Relaxed crystal structures

Cs3Cu5O4 (C2/m), relaxed in r2SCAN+rVV10:
{"group": "C2/m", "cell": {"a": 19.978, "b": 4.969, "c": 5.757, "beta": 106.67}, "sites": [["Cs", "2d", 0, 0.5, 0.5], ["Cs", "4i", 0.1964, 0, 0.7213], ["Cu", "2a", 0, 0, 0], ["Cu", "8j", 0.1151, 0.2534, 0.1209], ["O", "4i", 0.0748, 0, 0.2734], ["O", "4i", 0.1537, 0.5, 0.9693]]}

SrCu2O2 (I41/amd), no spin, relaxed in r2SCAN+rVV10:
{"group": "I4_1/amd", "origin": 2, "cell": {"a": 5.412, "c": 9.798}, "sites": [["Sr", "4a", 0, 0.75, 0.125], ["Cu", "8d", 0, 0, 0.5], ["O", "8e", 0, 0.25, 0.1241]]}

CsCu3O2 (P21/m), relaxed in r2SCAN+rVV10:
{"group": "P2_1/m", "cell": {"a": 7.157, "b": 4.878, "c": 7.306, "beta": 97.91}, "sites": [["Cs", "2e", 0.7845, 0.75, 0.3701], ["Cu", "2a", 0, 0, 0], ["Cu", "2b", 0.5, 0, 0], ["Cu", "2e", 0.2796, 0.25, 0.1891], ["O", "2e", 0.0245, 0.25, 0.1935], ["O", "2e", 0.5349, 0.25, 0.1924]]}

Cs2Cu4O3 (C2/m), relaxed in r2SCAN+rVV10:
{"group": "C2/m", "cell": {"a": 23.515, "b": 4.891, "c": 7.097, "beta": 95.8}, "sites": [["Cs", "4i", 0.3138, 0, 0.4241], ["Cs", "4i", 0.4525, 0.5, 0.7205], ["Cu", "4e", 0.25, 0.25, 0], ["Cu", "4i", 0.3388, 0, 0.8964], ["Cu", "8j", 0.4089, 0.2516, 0.1495], ["O", "4i", 0.2622, 0, 0.8127], ["O", "4i", 0.4158, 0, 0.9584], ["O", "4i", 0.4039, 0.5, 0.3352]]}

Cs2Cu4O3 (C2/m), relaxed in r2SCAN+rVV10:
{"group": "C2/m", "cell": {"a": 12.997, "b": 5.052, "c": 12.815, "beta": 110.2}, "sites": [["Cs", "2a", 0, 0, 0], ["Cs", "2c", 0, 0, 0.5], ["Cs", "4i", 0.9287, 0.5, 0.2521], ["Cu", "4e", 0.25, 0.25, 0], ["Cu", "4i", 0.2159, 0.5, 0.1573], ["Cu", "8j", 0.187, 0.2457, 0.316], ["O", "4i", 0.1491, 0.5, 1.0044], ["O", "4i", 0.2867, 0.5, 0.3085], ["O", "4i", 0.0858, 0, 0.3134]]}

CsRbCu4O3 (C2/m), no spin, relaxed in r2SCAN+rVV10:
{"group": "C2/m", "cell": {"a": 12.795, "b": 5.021, "c": 12.432, "beta": 110.8}, "sites": [["Rb", "2a", 0, 0, 0], ["Rb", "2c", 0, 0, 0.5], ["Cs", "4i", 0.9315, 0.5, 0.2604], ["Cu", "4e", 0.25, 0.25, 0], ["Cu", "4i", 0.216, 0.5, 0.1622], ["Cu", "8j", 0.1919, 0.2458, 0.3287], ["O", "4i", 0.1462, 0.5, 1.0041], ["O", "4i", 0.2926, 0.5, 0.3184], ["O", "4i", 0.0883, 0, 0.3255]]}
